Computed properties of Zr5Al2B3 (R-3m)

Zr5Al2B3 was derived from Zr5Ga2C3 (R-3m; itself a constructed crystal) by replacing Ga by Zn, then replacing Zn by Al, then replacing C by B.

Method
Structure relaxed by r2SCAN in our DFT code. Relaxed separately: the hybrid HSE06 (our DFT code), PBEsol (our DFT code) and the machine-learned potential PET-OMat-S.

Computing times, on virtual CPUs of a shared AMD EPYC server
Method | k-points | One run
r2SCAN (our DFT code) | 10×10×10 | 1.8 min on 1 CPU
PBEsol (our DFT code) | 10×10×10 | 75 s on 1 CPU
MS1 (VASP) | 10×10×10 | not given
r2SCAN+D3(BJ)-ATM (our DFT code) | 10×10×10 | 66 s on 1 CPU
HSE06 (our DFT code) | 10×10×10 | 56 s on 16 CPUs
PET-OMat-S | n/a | under 1 s on 1 CPU
One run is the wall time to compute the 10-atom cell from scratch, at fixed geometry with those k-points, plus any analysis of its bands, orbitals and charges, which differs between methods.

HSE06 tends to make a metal's bands too wide and its moments too large, so a GGA is often nearer to measurement. The density of states is a broadened average over interpolated bands, and can be 20% or more from the value at the Fermi level itself.

Structure
data_Zr5Al2B3
_symmetry_space_group_name_H-M 'R-3m'
_symmetry_Int_Tables_number 166
_cell_length_a 3.409
_cell_length_b 3.409
_cell_length_c 53.483
_cell_angle_alpha 90
_cell_angle_beta 90
_cell_angle_gamma 120
loop_
_atom_site_label
_atom_site_fract_x
_atom_site_fract_y
_atom_site_fract_z
B1 0 0 0.5
B2 0 0 0.3609
Al1 0 0 0.0972
Zr1 0 0 0
Zr2 0 0 0.1915
Zr3 0 0 0.2811

Stability
At 0 K, PET-OMat-S finds it unstable, with imaginary vibration in a supercell of 40 atoms (down to 101i cm⁻¹).

Properties
Property | Method and value
Formation energy (eV/atom) | r2SCAN gives −0.411, HSE06 gives −0.434, PBEsol gives −0.369, PET-OMat-S gives −0.399
Volume per atom (Å³) | r2SCAN gives 17.95, HSE06 gives 17.83, PBEsol gives 17.42, PET-OMat-S gives 17.88
Bulk modulus (GPa) | PET-OMat-S gives 99
Density of states at E_F (states/eV per atom) | r2SCAN gives 0.63, HSE06 gives 0.44, PBEsol gives 0.76

It has no band gap in r2SCAN, and the states at the Fermi level are mainly Zr d and Al p. It has none in HSE06 either.